Relaxed structures: I4/mmm Sr3Ti2O7(001) on Fd-3m Ge(100)

1 cell of Sr3Ti2O7(001) on 1 of Ge(100), with [100] along [011]; the film is strained by +2.7% and +2.7% in the plane and −1.4% along its normal. The learned potential PET-MAD placed the film on the substrate, for up to three pairs of terminations. DFT then relaxed up to 6 Å on each side of the interface, with the rest of the substrate held and the rest of the film rigid, and the same atoms of each slab alone.

The interface (16 Ge, 2 H, 14 O, 6 Sr and 4 Ti atoms), relaxed in r2SCAN+rVV10:
42
Lattice="4.0008 0 0 0 4.0008 0 0 0 56" pbc="T T F"
H 1.194 2.016 7.248
H 2.812 2.007 7.253
Ge 0.005 2.009 8.193
Ge 0.003 0.008 9.57
Ge 2.004 0.005 10.979
Ge 2.001 2.005 12.4
Ge 0 2 13.817
Ge 0 0 15.232
Ge 2 0 16.646
Ge 2 2 18.061
Ge 0 2 19.475
Ge 0 0 20.889
Ge 2 0 22.304
Ge 2 2 23.718
Ge 3.999 1.998 25.141
Ge 0.039 3.998 26.563
Ge 2.045 3.997 28.018
Ge 1.177 1.996 29.248
O 1.925 1.988 31.053
Sr 3.588 3.999 31.182
Ti 1.686 2.011 32.99
O 3.815 1.989 32.983
O 1.765 3.984 32.984
Sr 3.745 0 34.91
O 1.812 1.986 34.906
O 3.788 1.99 36.83
O 1.787 3.991 36.83
Ti 1.788 1.991 36.864
Sr 3.788 3.99 38.574
O 1.787 1.991 38.788
O 3.788 3.992 41.035
Sr 1.787 1.99 41.25
O 3.786 1.991 42.993
O 1.788 3.99 42.994
Ti 3.788 3.991 42.96
Sr 1.795 1.991 44.889
O 3.784 3.991 44.904
O 3.795 1.988 46.848
O 1.785 3.993 46.845
Ti 3.809 3.999 46.891
Sr 1.807 1.995 48.522
O 3.779 3.988 48.762

The strained slab of I4/mmm Sr3Ti2O7(001) alone (14 O, 6 Sr and 4 Ti atoms), relaxed in r2SCAN+rVV10:
24
Lattice="4.0008 0 0 0 4.0008 0 0 0 30.72" pbc="T T F"
O 1.832 2.027 6.51
Sr 3.714 3.916 6.745
Ti 1.722 1.921 8.387
O 3.8 1.971 8.43
O 1.773 3.997 8.43
O 1.807 2.005 10.362
Sr 3.758 3.956 10.383
Ti 1.789 1.987 12.309
O 3.789 1.986 12.275
O 1.788 3.988 12.276
Sr 3.789 3.987 14.02
O 1.789 1.988 14.234
O 3.789 3.988 16.481
Sr 1.788 1.986 16.695
O 3.788 1.987 18.438
O 1.789 3.986 18.44
Ti 3.789 3.987 18.406
Sr 1.796 1.987 20.335
O 3.785 3.987 20.35
O 3.796 1.985 22.293
O 1.786 3.989 22.29
Ti 3.81 3.995 22.337
Sr 1.808 1.991 23.968
O 3.78 3.985 24.207
